Relaxed surfaces of Si4O7Te (P-3)

Miller indices refer to the conventional cell with roughly a = 14.3 Å, c = 8.3 Å. A slab's termination, or an adsorbate's site, needn't be the most stable one. Unless it was free, the lattice is the bulk crystal's, which may come from another functional.

A (11-21) slab (168 O, 96 Si and 24 Te atoms), relaxed in r2SCAN with the first 104 atoms held:
288
Lattice="16.5099 0 0 3.8921 32.7897 0 0 0 25.0005" pbc="T T F"
Si 6.631 1.338 10.579
O 0.462 3.436 10.644
O 13.724 14.024 10.574
Si 15.286 14.396 10.63
Si 8.577 17.733 10.579
O 2.408 19.83 10.644
O 15.67 30.419 10.574
Si 17.232 30.791 10.63
Si 10.452 4.472 10.806
O 4.803 6.082 10.805
O 12.758 9.732 10.828
Si 12.398 20.867 10.806
O 6.749 22.477 10.805
O 14.704 26.127 10.828
O 7.672 0.132 10.856
O 12.811 2.034 10.917
O 11.85 12.223 10.91
O 9.618 16.526 10.856
O 14.757 18.429 10.917
O 13.796 28.618 10.91
O 17.221 9.308 11.272
O 19.167 25.703 11.272
Si 1.853 3.834 11.374
O 9.222 5.342 11.365
Si 3.799 20.229 11.374
O 11.168 21.737 11.365
O 11.429 14.759 11.541
O 13.375 31.154 11.541
Te 8.913 8.721 11.609
Te 10.859 25.116 11.609
O 13.598 5.533 11.848
Si 12.469 11.005 11.765
O 15.544 21.928 11.848
Si 14.415 27.4 11.765
O 5.912 1.715 11.965
O 11.07 3.611 12.032
O 7.858 18.11 11.965
O 13.016 20.006 12.032
Si 10.178 15.625 12.081
Si 12.124 32.02 12.081
Si 12.098 2.39 12.322
O 1.584 5.126 12.304
Si 5.374 5.721 12.269
O 6.931 6.088 12.326
Si 14.044 18.785 12.322
O 3.53 21.521 12.304
Si 7.32 22.116 12.269
O 8.877 22.483 12.326
Si 8.51 6.384 12.373
Si 10.456 22.778 12.373
O 5.151 4.154 12.546
O 13.862 11.462 12.455
O 7.097 20.549 12.546
O 15.808 27.857 12.455
Te 2.593 1.863 12.697
Te 4.539 18.258 12.697
O 11.269 1.087 12.814
Si 1.19 9.057 12.785
Te 16.3 13.87 12.844
O 13.215 17.482 12.814
Si 3.136 25.452 12.785
Te 18.246 30.265 12.844
Si 4.962 2.603 12.922
O 11.393 10.573 12.893
Te 8.308 14.185 12.863
Si 6.908 18.998 12.922
O 13.339 26.968 12.893
Te 10.254 30.579 12.863
Te 3.559 9.797 13.01
Te 5.505 26.192 13.01
O 1.001 7.506 13.161
O 2.947 23.901 13.161
O 8.8 0.198 13.253
Si 14.152 5.277 13.335
O 10.746 16.593 13.253
Si 16.098 21.671 13.335
O 15.731 5.572 13.381
Si 0.778 5.939 13.438
O 4.568 6.534 13.403
Si 10.564 9.27 13.386
O 17.677 21.967 13.381
Si 2.724 22.334 13.438
O 6.514 22.929 13.403
Si 12.51 25.665 13.386
Si 14.43 12.43 13.626
Si 16.376 28.825 13.626
O 11.592 8.049 13.675
O 16.75 9.945 13.742
O 13.538 24.444 13.675
O 18.696 26.34 13.742
Si 10.193 0.655 13.943
O 9.064 6.127 13.859
Si 12.139 17.05 13.943
O 11.01 22.522 13.859
Te 13.749 2.939 14.098
Te 15.695 19.334 14.098
O 13.179 13.296 14.167
O 15.125 29.691 14.167
O 13.44 6.318 14.342
Si 4.299 7.826 14.333
O 15.386 22.713 14.342
Si 6.245 24.221 14.333
O 5.441 2.352 14.435
O 7.387 18.747 14.435
O 11.736 15.698 6.656
O 13.682 32.093 6.656
Te 8.118 3.733 6.837
O 13.626 4.043 6.807
Te 10.064 20.128 6.837
O 15.572 20.438 6.807
Te 8.563 15.366 7.187
Te 10.509 31.761 7.186
O 17.236 12.877 7.442
O 19.182 29.272 7.442
Te 13.564 10.252 7.502
Te 15.51 26.647 7.501
O 5.185 2.114 7.686
Te 2.463 14.254 7.728
O 7.131 18.509 7.686
Te 4.409 30.649 7.729
Te 4.246 9.509 7.848
Te 6.192 25.903 7.848
Si 11.107 15.712 8.05
Si 13.053 32.107 8.05
O 3.379 0.213 8.116
Si 14.147 3.473 8.139
O 14.748 11.73 8.087
O 5.325 16.608 8.117
Si 16.093 19.868 8.139
O 16.695 28.124 8.086
Si 4.989 0.538 8.207
Si 6.11 3.312 8.205
Si 6.935 16.933 8.207
Si 8.056 19.707 8.205
Si 1.769 0.04 8.349
O 15.781 3.132 8.327
Si 3.714 16.435 8.349
O 17.727 19.527 8.327
Si 16.261 12.207 8.524
Si 18.207 28.602 8.523
O 13.531 1.952 8.561
Si 2.745 7.955 8.594
O 15.477 18.347 8.561
Si 4.691 24.35 8.594
O 9.228 0.878 8.815
Si 8.898 2.439 8.828
O 5.174 4.486 8.795
O 3.124 6.378 8.818
O 11.174 17.273 8.815
Si 10.844 18.834 8.828
O 7.12 20.881 8.795
O 5.07 22.772 8.818
O 1.189 1.398 9.023
O 1.194 8.226 8.989
O 3.135 17.793 9.023
O 3.14 24.621 8.989
O 16.959 10.836 9.142
O 11.519 14.46 9.078
O 18.905 27.231 9.142
O 13.465 30.855 9.078
O 13.933 4.588 9.419
O 15.879 20.983 9.419
Si 16.439 2.339 9.544
Si 18.385 18.734 9.544
O 7.216 2.559 9.578
Si 4.008 5.294 9.641
O 9.162 18.954 9.578
Si 5.954 21.688 9.641
Si 13.627 8.876 9.705
Si 16.772 9.371 9.74
O 16.044 13.349 9.673
Si 15.573 25.271 9.705
Si 18.718 25.766 9.74
O 17.99 29.743 9.673
O 5.371 0.736 9.779
O 9.818 3.343 9.782
O 13.274 7.285 9.832
O 7.317 17.13 9.779
O 11.764 19.738 9.782
O 15.22 23.68 9.832
Si 13.792 1.165 9.943
O 15.231 8.925 9.877
Si 15.738 17.559 9.943
O 17.177 25.32 9.877
O 15.453 15.959 10.125
O 17.399 32.354 10.125
O 11.552 5.411 10.153
O 13.498 21.805 10.153
O 15.373 1.383 10.317
O 3.001 4.206 10.276
Si 13.16 5.7 10.255
O 17.319 17.778 10.317
O 4.947 20.601 10.276
Si 15.106 22.095 10.255
Si 12.131 13.808 10.45
Si 14.077 30.203 10.45
O 9.661 9.673 14.665
O 11.607 26.068 14.665
O 9.734 2.017 14.856
O 1.387 5.491 14.863
Si 12.202 7.147 14.904
O 15.114 11.624 14.905
O 12.67 15.873 14.856
O 11.68 18.412 14.856
O 3.333 21.886 14.863
Si 14.148 23.542 14.904
O 17.059 28.018 14.905
O 14.616 32.268 14.856
Si 15.928 10.275 15.024
Si 17.874 26.67 15.024
O 5.658 8.206 15.106
Si 9.355 13.559 15.134
O 10.881 13.959 15.087
O 7.604 24.6 15.107
Si 11.301 29.954 15.134
O 12.827 30.353 15.087
O 14.777 9.087 15.156
O 16.723 25.481 15.156
Si 9.451 6.083 15.419
O 3.214 7.364 15.445
Si 12.513 14.251 15.373
Si 11.397 22.478 15.419
O 5.159 23.759 15.444
Si 14.459 30.646 15.373
O 11.056 6.244 15.547
O 13.002 22.639 15.547
Si 8.78 3.009 15.581
O 9.05 12.032 15.623
O 5.829 15.181 15.633
Si 10.726 19.403 15.582
O 10.996 28.427 15.623
O 7.775 31.576 15.631
O 7.074 10.285 15.662
O 9.02 26.679 15.662
O 9.197 4.483 15.842
Si 8.719 10.447 15.77
O 11.143 20.878 15.842
Si 10.665 26.842 15.771
Si 5.762 2.188 15.984
Si 2.201 6.261 16.011
Si 7.264 15.53 15.956
Si 7.708 18.583 15.984
Si 4.147 22.656 16.011
Si 9.21 31.925 15.955
O 7.37 2.625 16.127
O 9.317 19.02 16.127
O 8.533 14.572 16.162
O 10.479 30.967 16.162
O 8.672 7.091 16.343
O 12.926 7.802 16.333
Si 6.046 9.198 16.339
O 16.915 9.991 16.284
O 10.618 23.486 16.343
O 14.872 24.197 16.333
Si 7.992 25.593 16.339
O 18.862 26.386 16.284
O 5.738 0.645 16.421
O 7.684 17.04 16.421
Si 14.397 8.348 16.482
Si 16.343 24.743 16.482
O 4.849 3.211 16.833
O 1.046 7.167 16.758
O 13.016 13.994 16.795
O 6.796 19.606 16.832
O 2.992 23.562 16.758
O 14.962 30.389 16.795
O 2.988 5.158 16.9
O 4.558 9.681 16.936
O 4.934 21.553 16.9
O 6.504 26.075 16.937
O 9.105 9.661 17.136
O 11.051 26.056 17.136
Si 17.239 8.687 17.189
Si 19.185 25.082 17.189
O 6.815 8.43 17.52
O 8.761 24.825 17.521
O 15.526 8.334 17.6
O 17.472 24.729 17.6
Si 8.481 8.187 17.689
Si 10.427 24.582 17.689
Si 3.655 3.913 17.777
Si 5.601 20.308 17.777
O 2.055 9.161 17.991
O 4.002 25.555 17.991
Si 3.543 9.883 18.192
Si 5.487 26.282 18.19
Te 4.019 10.994 20.126
Te 5.957 27.405 20.118

A (11-21) slab (168 O, 96 Si and 24 Te atoms), relaxed in r2SCAN with the first 104 atoms held:
288
Lattice="16.5099 0 0 3.8921 32.7897 0 0 0 25.0005" pbc="T T F"
Si 6.631 1.338 10.579
O 0.462 3.436 10.644
O 13.724 14.024 10.574
Si 15.286 14.396 10.63
Si 8.577 17.733 10.579
O 2.408 19.83 10.644
O 15.67 30.419 10.574
Si 17.232 30.791 10.63
Si 10.452 4.472 10.806
O 4.803 6.082 10.805
O 12.758 9.732 10.828
Si 12.398 20.867 10.806
O 6.749 22.477 10.805
O 14.704 26.127 10.828
O 7.672 0.132 10.856
O 12.811 2.034 10.917
O 11.85 12.223 10.91
O 9.618 16.526 10.856
O 14.757 18.429 10.917
O 13.796 28.618 10.91
O 17.221 9.308 11.272
O 19.167 25.703 11.272
Si 1.853 3.834 11.374
O 9.222 5.342 11.365
Si 3.799 20.229 11.374
O 11.168 21.737 11.365
O 11.429 14.759 11.541
O 13.375 31.154 11.541
Te 8.913 8.721 11.609
Te 10.859 25.116 11.609
O 13.598 5.533 11.848
Si 12.469 11.005 11.765
O 15.544 21.928 11.848
Si 14.415 27.4 11.765
O 5.912 1.715 11.965
O 11.07 3.611 12.032
O 7.858 18.11 11.965
O 13.016 20.006 12.032
Si 10.178 15.625 12.081
Si 12.124 32.02 12.081
Si 12.098 2.39 12.322
O 1.584 5.126 12.304
Si 5.374 5.721 12.269
O 6.931 6.088 12.326
Si 14.044 18.785 12.322
O 3.53 21.521 12.304
Si 7.32 22.116 12.269
O 8.877 22.483 12.326
Si 8.51 6.384 12.373
Si 10.456 22.778 12.373
O 5.151 4.154 12.546
O 13.862 11.462 12.455
O 7.097 20.549 12.546
O 15.808 27.857 12.455
Te 2.593 1.863 12.697
Te 4.539 18.258 12.697
O 11.269 1.087 12.814
Si 1.19 9.057 12.785
Te 16.3 13.87 12.844
O 13.215 17.482 12.814
Si 3.136 25.452 12.785
Te 18.246 30.265 12.844
Si 4.962 2.603 12.922
O 11.393 10.573 12.893
Te 8.308 14.185 12.863
Si 6.908 18.998 12.922
O 13.339 26.968 12.893
Te 10.254 30.579 12.863
Te 3.559 9.797 13.01
Te 5.505 26.192 13.01
O 1.001 7.506 13.161
O 2.947 23.901 13.161
O 8.8 0.198 13.253
Si 14.152 5.277 13.335
O 10.746 16.593 13.253
Si 16.098 21.671 13.335
O 15.731 5.572 13.381
Si 0.778 5.939 13.438
O 4.568 6.534 13.403
Si 10.564 9.27 13.386
O 17.677 21.967 13.381
Si 2.724 22.334 13.438
O 6.514 22.929 13.403
Si 12.51 25.665 13.386
Si 14.43 12.43 13.626
Si 16.376 28.825 13.626
O 11.592 8.049 13.675
O 16.75 9.945 13.742
O 13.538 24.444 13.675
O 18.696 26.34 13.742
Si 10.193 0.655 13.943
O 9.064 6.127 13.859
Si 12.139 17.05 13.943
O 11.01 22.522 13.859
Te 13.749 2.939 14.098
Te 15.695 19.334 14.098
O 13.179 13.296 14.167
O 15.125 29.691 14.167
O 13.44 6.318 14.342
Si 4.299 7.826 14.333
O 15.386 22.713 14.342
Si 6.245 24.221 14.333
O 5.441 2.352 14.435
O 7.387 18.747 14.435
O 11.721 15.697 6.652
O 13.667 32.092 6.652
Te 8.128 3.746 6.843
O 13.626 4.042 6.808
Te 10.074 20.141 6.843
O 15.572 20.437 6.808
Te 8.559 15.35 7.203
Te 10.505 31.745 7.203
O 17.179 12.855 7.414
O 19.124 29.25 7.413
Te 13.567 10.241 7.508
Te 15.513 26.636 7.508
O 5.207 2.115 7.676
Te 2.41 14.371 7.719
O 7.153 18.51 7.676
Te 4.356 30.767 7.718
Te 4.241 9.501 7.845
Te 6.188 25.896 7.846
O 3.382 0.238 8.105
Si 14.149 3.471 8.142
Si 11.102 15.712 8.051
O 5.328 16.632 8.105
Si 16.095 19.866 8.142
Si 13.048 32.106 8.051
Si 4.988 0.546 8.203
Si 6.119 3.317 8.205
O 14.693 11.726 8.16
Si 6.934 16.941 8.203
Si 8.065 19.712 8.205
O 16.639 28.12 8.16
Si 1.768 0.062 8.325
O 15.781 3.134 8.326
Si 3.714 16.456 8.325
O 17.727 19.529 8.326
Si 16.237 12.204 8.518
Si 18.183 28.599 8.518
O 13.529 1.954 8.562
Si 2.739 7.95 8.595
O 15.475 18.348 8.562
Si 4.686 24.345 8.595
O 9.225 0.878 8.813
Si 8.899 2.44 8.829
O 5.175 4.484 8.797
O 3.122 6.372 8.818
O 11.171 17.273 8.813
Si 10.845 18.835 8.829
O 7.121 20.879 8.797
O 5.068 22.767 8.818
O 1.205 1.418 9.023
O 1.19 8.219 8.992
O 3.151 17.813 9.023
O 3.136 24.614 8.992
O 16.936 10.827 9.134
O 11.52 14.461 9.078
O 18.882 27.222 9.134
O 13.466 30.856 9.078
O 13.932 4.588 9.418
O 15.878 20.982 9.418
Si 16.445 2.34 9.54
Si 18.391 18.735 9.541
O 7.22 2.56 9.579
Si 4.008 5.292 9.642
O 9.166 18.955 9.579
Si 5.954 21.687 9.642
Si 13.625 8.87 9.708
Si 16.765 9.366 9.74
O 16.043 13.344 9.681
Si 15.571 25.265 9.708
Si 18.711 25.761 9.74
O 17.989 29.739 9.681
O 5.371 0.741 9.776
O 9.82 3.34 9.785
O 13.264 7.281 9.832
O 7.317 17.136 9.776
O 11.766 19.735 9.785
O 15.21 23.676 9.832
Si 13.794 1.164 9.943
O 15.228 8.905 9.888
Si 15.74 17.559 9.943
O 17.174 25.3 9.888
O 15.45 15.961 10.13
O 17.396 32.356 10.13
O 11.551 5.408 10.151
O 13.497 21.803 10.151
O 15.376 1.383 10.311
O 3.004 4.204 10.279
Si 13.158 5.699 10.255
O 17.322 17.778 10.311
O 4.95 20.599 10.279
Si 15.104 22.093 10.255
Si 12.133 13.808 10.45
Si 14.079 30.203 10.45
O 9.661 9.673 14.665
O 11.607 26.068 14.665
O 9.735 2.016 14.858
O 1.387 5.492 14.863
Si 12.202 7.147 14.904
O 15.11 11.622 14.907
O 12.669 15.872 14.857
O 11.681 18.41 14.858
O 3.333 21.886 14.863
Si 14.148 23.542 14.904
O 17.056 28.016 14.907
O 14.615 32.267 14.857
Si 15.927 10.274 15.023
Si 17.873 26.669 15.023
O 5.66 8.204 15.106
Si 9.353 13.559 15.134
O 10.88 13.956 15.091
O 7.606 24.599 15.106
Si 11.299 29.954 15.134
O 12.826 30.351 15.091
O 14.778 9.084 15.155
O 16.724 25.479 15.155
Si 9.451 6.083 15.419
O 3.215 7.364 15.447
Si 12.511 14.251 15.368
Si 11.397 22.478 15.419
O 5.161 23.759 15.447
Si 14.457 30.646 15.368
O 11.056 6.245 15.548
O 13.002 22.64 15.548
Si 8.781 3.009 15.581
O 9.048 12.032 15.623
O 5.828 15.185 15.637
Si 10.727 19.404 15.581
O 10.994 28.427 15.623
O 7.774 31.58 15.637
O 7.074 10.284 15.662
O 9.02 26.679 15.662
O 9.199 4.483 15.841
Si 8.718 10.446 15.77
O 11.145 20.878 15.841
Si 10.664 26.841 15.77
Si 5.763 2.189 15.984
Si 2.201 6.262 16.011
Si 7.264 15.532 15.958
Si 7.709 18.584 15.984
Si 4.147 22.657 16.011
Si 9.21 31.927 15.958
O 7.371 2.626 16.127
O 9.317 19.021 16.127
O 8.532 14.572 16.162
O 10.478 30.967 16.162
O 8.671 7.09 16.344
O 12.926 7.802 16.333
Si 6.045 9.197 16.338
O 16.914 9.992 16.285
O 10.617 23.485 16.344
O 14.872 24.197 16.333
Si 7.991 25.592 16.338
O 18.86 26.387 16.285
O 5.741 0.646 16.422
O 7.687 17.041 16.422
Si 14.397 8.347 16.481
Si 16.343 24.741 16.481
O 4.85 3.213 16.831
O 1.046 7.168 16.758
O 13.016 13.996 16.793
O 6.796 19.608 16.831
O 2.992 23.562 16.758
O 14.962 30.39 16.793
O 2.987 5.158 16.901
O 4.557 9.68 16.936
O 4.933 21.553 16.901
O 6.504 26.074 16.937
O 9.104 9.661 17.136
O 11.05 26.056 17.136
Si 17.239 8.687 17.188
Si 19.185 25.082 17.188
O 6.814 8.43 17.521
O 8.76 24.825 17.521
O 15.526 8.334 17.6
O 17.472 24.729 17.6
Si 8.479 8.187 17.687
Si 10.425 24.582 17.687
Si 3.626 3.886 17.759
Si 5.572 20.282 17.759
O 2.055 9.161 17.99
O 4.001 25.556 17.99
Si 3.537 9.895 18.185
Si 5.483 26.289 18.185
Te 4 11.038 20.104
Te 5.945 27.433 20.104

A (01-12) slab (126 O, 72 Si and 18 Te atoms), relaxed in r2SCAN with the first 84 atoms held:
216
Lattice="14.2526 0 0 0 26.0548 0 0 0 26.1573" pbc="T T F"
Si 1.276 13.974 11.009
O 13.911 14.076 10.969
Si 6.001 0.76 11.132
O 5.294 6.008 11.055
Si 1.125 10.935 11.078
O 1.73 12.429 11.057
Te 10.858 12.477 11.096
Te 10.52 25.273 11.113
O 1.832 5.687 11.155
O 7.467 23.673 11.241
Si 5.851 23.776 11.201
O 5.396 25.321 11.152
O 6.111 18.352 11.472
O 9.97 4.349 11.615
O 13.894 10.979 11.694
O 11.433 16.436 11.737
O 2.076 10 11.964
Si 11.29 7.919 12.096
Si 9.977 21.191 12.073
Te 1.963 22.37 12.093
Te 5.357 9.255 12.184
O 11.827 9.426 12.157
Si 1.129 20.026 12.221
Si 8.725 23.961 12.225
Si 5.844 6.821 12.337
Si 12.401 10.922 12.285
O 1.805 14.77 12.3
O 4.838 20.477 12.319
O 7.455 6.65 12.393
O 9.074 19.917 12.508
O 5.207 23.093 12.519
O 6.115 1.342 12.63
O 9.756 7.888 12.59
O 11.486 21.006 12.609
Si 1.838 6.073 12.719
O 9.374 22.554 12.701
Si 5.551 19.097 12.78
O 2.445 7.555 12.85
Si 2.981 9.069 12.91
O 13.903 20.035 12.85
Si 4.246 21.856 12.935
O 12.166 6.966 13.049
O 2.087 19.088 13.108
Si 10.007 4.198 13.222
Si 11.271 16.986 13.247
O 0.35 6.019 13.307
O 11.807 18.5 13.307
Si 8.702 6.958 13.377
Si 12.415 19.982 13.438
O 4.879 3.501 13.456
O 2.767 5.049 13.548
O 8.138 24.713 13.527
O 9.045 2.962 13.638
O 5.179 6.137 13.649
O 4.497 18.167 13.567
O 9.415 5.578 13.838
Si 8.409 19.233 13.82
O 6.798 19.405 13.764
Si 5.528 2.094 13.933
Si 13.123 6.029 13.936
O 12.448 11.285 13.857
Si 1.852 15.133 13.872
O 2.425 16.629 14
Te 8.895 16.8 13.973
Te 12.289 3.685 14.064
Si 4.275 4.864 14.084
Si 2.963 18.136 14.062
O 12.177 16.055 14.194
O 2.82 9.619 14.42
O 0.359 15.076 14.463
O 4.283 21.706 14.542
O 8.141 7.703 14.685
O 6.785 2.382 14.917
O 8.856 0.734 15.005
Te 3.732 0.782 15.044
Si 8.402 2.279 14.957
O 12.421 20.368 15.002
Si 8.251 25.295 15.025
Si 12.977 12.081 15.148
Te 3.394 13.578 15.061
O 12.523 13.626 15.1
Si 13.128 15.12 15.08
O 8.958 20.047 15.103
O 0.341 11.978 15.188
Te 6.719 23.847 6.458
O 8.784 17.465 7.322
O 11.435 11 7.539
O 4.931 2.039 7.603
O 14.019 10.133 7.688
O 13.535 3.698 7.9
Si 12.864 11.27 7.972
O 2.81 16.599 7.976
Te 9.329 7.85 8.112
O 5.256 21.176 8.161
O 9.926 22.6 8.168
Si 8.593 23.586 8.204
O 3.269 19.311 8.293
O 12.262 6.004 8.481
O 0.795 18.408 8.453
Si 4.771 19.733 8.482
O 9.571 19.772 8.533
Si 6.073 22.613 8.498
O 1.455 5.109 8.641
Si 9.278 18.101 8.619
Te 12.851 20.97 8.609
Si 2.317 17.99 8.701
O 8.752 25.209 8.65
O 6.377 6.054 8.766
O 13.288 12.649 8.777
Si 7.963 5.944 8.906
Si 0.208 9.008 8.875
O 5.779 18.657 8.935
Si 10.306 21.136 8.934
Si 4.437 2.489 8.977
Si 0.56 3.79 9.017
Si 12.556 4.461 8.963
O 7.615 22.493 9.006
Si 11.754 7.365 9.139
O 1.152 7.675 9.095
O 3.581 6.544 9.228
O 12.93 8.475 9.173
O 11.113 3.839 9.294
O 4.606 4.113 9.336
O 10.627 17.47 9.389
Te 1.912 1.841 9.502
O 8.56 4.584 9.47
Si 4.905 5.638 9.549
O 12.131 15.204 9.501
Si 3.159 15.923 9.48
Si 1.992 6.293 9.585
Si 13.982 18.938 9.61
O 0.99 10.133 9.716
Si 8.882 0.407 9.813
O 9.368 2.043 9.784
O 2.102 14.716 9.793
Te 5.585 15.372 9.842
O 5.277 23.074 9.84
Si 12.678 13.732 9.94
O 8.139 17.927 9.891
Si 9.758 3.604 10.12
Si 6.583 17.716 10.063
O 13.127 17.655 10.115
O 13.667 4.359 10.16
Si 11.783 16.702 10.156
O 2.739 17.391 10.191
O 5.076 1.771 10.322
O 7.446 0.595 10.456
O 9.988 21.399 10.495
O 11.301 7.201 10.659
O 0.839 19.411 10.737
O 13.414 6.643 15.421
O 2.951 18.855 15.498
O 4.265 4.656 15.663
O 6.806 25.459 15.7
O 9.176 24.283 15.835
O 1.125 8.4 16.042
O 11.514 8.664 15.966
Si 2.469 9.353 16.002
O 0.581 21.703 16
Si 4.493 22.45 16.037
Si 7.67 8.34 16.094
Si 1.575 12.323 16.217
O 8.976 2.981 16.317
O 6.113 8.129 16.267
Te 8.668 10.684 16.313
Si 5.371 25.648 16.344
O 12.15 11.339 16.364
O 13.262 15.922 16.441
O 4.884 24.011 16.373
Si 0.27 7.117 16.547
Si 12.26 19.762 16.572
Si 9.346 20.416 16.609
Si 11.094 10.132 16.677
O 2.121 10.851 16.656
O 5.691 21.47 16.688
Te 12.336 24.218 16.682
O 3.625 8.585 16.768
O 9.645 21.941 16.823
O 10.671 19.51 16.929
O 3.138 22.217 16.863
O 1.322 17.58 16.983
Si 2.498 18.691 17.018
O 13.1 18.38 17.062
Si 13.689 22.267 17.147
O 6.638 3.562 17.151
Si 3.947 4.919 17.224
O 8.474 7.399 17.222
Si 1.694 21.596 17.195
Si 9.807 23.564 17.184
Si 14.044 17.047 17.282
Si 6.288 20.111 17.252
O 0.966 13.405 17.38
O 7.874 20 17.391
O 5.5 0.846 17.507
Te 1.402 5.085 17.549
Si 4.975 7.954 17.539
Si 11.935 8.065 17.456
O 12.796 20.945 17.518
O 4.681 6.283 17.624
Si 8.179 3.442 17.659
Si 9.481 6.322 17.674
O 13.458 7.648 17.704
O 1.988 20.052 17.674
O 10.983 6.743 17.864
Si 5.66 2.469 17.953
O 4.327 3.455 17.989
O 8.995 4.88 17.995
Te 4.921 18.205 18.046
O 11.442 9.456 18.181
Si 1.39 14.786 18.183
O 0.717 22.355 18.262
O 0.234 15.922 18.468
O 2.82 15.059 18.613
O 9.3 24.012 18.554
O 5.468 8.59 18.835
Te 7.534 2.209 19.7

A (10-11) slab (84 O, 48 Si and 12 Te atoms), relaxed in r2SCAN with the first 58 atoms held:
144
Lattice="14.2526 0 0 -7.1263 14.8927 0 0 0 28.0178" pbc="T T F"
O 7.485 2.472 11.541
O -4.497 9.834 11.486
O 2.445 9.425 11.593
Si 8.702 8.644 11.748
Si -2.963 10.246 11.761
Si 8.978 2.977 11.853
O -2.087 8.91 11.94
O 4.307 5.465 12.111
Si -1.129 7.636 12.147
O 5.179 7.93 12.236
O 5.396 1.087 12.307
Te 10.52 1.089 12.369
O 0.35 8.131 12.537
Si 5.844 9.388 12.487
O 9.415 7.441 12.566
O 7.455 9.24 12.59
Si 1.598 14.302 12.739
Si 1.838 8.631 12.851
Si 4.275 6.812 12.984
O 8.931 4.007 13.095
O -2.843 11.092 13.126
O 2.767 7.351 13.162
O -1.919 13.542 13.25
Si 5.851 0.111 13.507
O 7.467 0.018 13.564
O 2.247 13.07 13.568
Te -1.963 6.113 13.934
O 5.294 9.915 13.911
Si 10.007 7.094 14.036
Si -2.881 12.461 13.981
O 1.832 9.64 14.106
Te -5.163 13.442 14.083
O 4.879 6.485 14.449
O 6.785 4.645 14.454
Si 8.402 4.551 14.511
O 9.045 6.013 14.768
O 5.322 0.655 14.923
O 9.97 8.463 14.892
O 4.36 12.205 14.856
Si 2.851 12.743 15.033
Si 5.289 10.925 15.167
Si 5.528 5.253 15.279
O -0.328 10.316 15.428
Si 1.282 10.167 15.53
O 6.777 11.425 15.481
O -2.289 12.115 15.451
Te 3.732 3.574 15.649
O 8.856 3.576 15.711
O 1.947 11.625 15.782
Si 8.256 11.919 15.87
O 2.82 14.091 15.906
O -5.04 10.645 16.077
Si 5.274 1.686 16.165
Si -4.164 9.31 16.257
Si -1.575 10.911 16.27
O 4.681 10.131 16.425
O 6.768 2.19 16.477
O -2.63 9.721 16.532
O 3.96 1.224 7.033
Si 9.395 2.39 7.157
Si -2.369 14.866 7.373
O -0.743 14.869 7.449
O 2.09 7.073 7.636
Te -3.395 12.733 7.87
O 10.026 3.64 8.016
Te -3.561 8.795 8.132
O 8.272 1.774 8.212
O 7.153 7.154 8.254
O -2.341 7.257 8.312
O -1.386 9.965 8.404
Si 7.359 0.508 8.629
O 4.509 7.683 8.617
O -0.12 5.847 8.653
Si 1.463 6.039 8.817
Si 2.87 7.93 8.789
Si 5.789 6.853 8.962
Si 8.722 7.347 8.961
O 2.707 9.503 9.002
O 1.247 14.193 9.036
Te 2.623 3.886 9.181
O 9.214 5.836 9.229
Si -1.652 11.31 9.153
Si 10.19 4.55 9.344
Si -1.563 6.279 9.309
O 11.74 4.973 9.535
O -0.364 12.232 9.527
O 6.312 0.975 9.806
O 5.603 5.598 9.878
O 2.17 7.033 9.989
Si 0.983 12.918 10.015
O 2.155 11.788 10.107
O 8.135 8.006 10.364
Si 2.916 10.392 10.371
O 9.674 3.732 10.627
Te 5.344 10.954 10.621
O -2.437 11.179 10.582
Si 4.46 4.661 10.7
O -1.11 6.859 10.742
O 5.13 3.211 10.857
Si 6.06 1.914 11.098
O 0.882 13.595 11.475
O 6.244 5.961 16.543
Si 8.192 2.749 16.92
O 9.123 1.451 17.161
Si 9.792 0.002 17.318
O -6.017 12.696 17.276
O 4.579 0.93 17.39
O 9.563 8.376 17.436
Te 1.782 8.601 17.397
Si 4.211 9.164 17.647
O -1.008 11.549 17.653
O 4.971 7.768 17.911
Si 6.143 6.637 18.003
O 4.956 12.522 18.028
O 1.524 13.958 18.139
O 7.941 3.688 18.211
O 7.49 7.324 18.49
O -4.614 14.583 18.483
Si 4.063 0.113 18.674
Si -5.563 13.277 18.709
Te 11.63 0.777 18.837
O -2.088 13.719 18.789
Si 8.778 8.246 18.865
O 5.88 5.362 18.982
O 4.419 10.052 19.016
Si -1.595 12.208 19.056
Si 1.337 12.703 19.056
Si 4.256 11.625 19.229
Si 5.663 13.516 19.201
Si 6.893 4.154 19.389
O 2.618 11.872 19.401
O 7.246 13.708 19.365
O 8.512 9.591 19.614
O -4.785 12.298 19.706
O 5.98 2.889 19.806
O -0.027 12.401 19.763
Te -3.566 10.761 19.886
O 4.227 1.023 20.001
Te 10.522 6.823 20.148
O 5.037 12.482 20.382
O 7.869 4.686 20.568
Si 9.495 4.689 20.644
Si 4.858 2.273 20.861
O 10.292 3.439 20.985
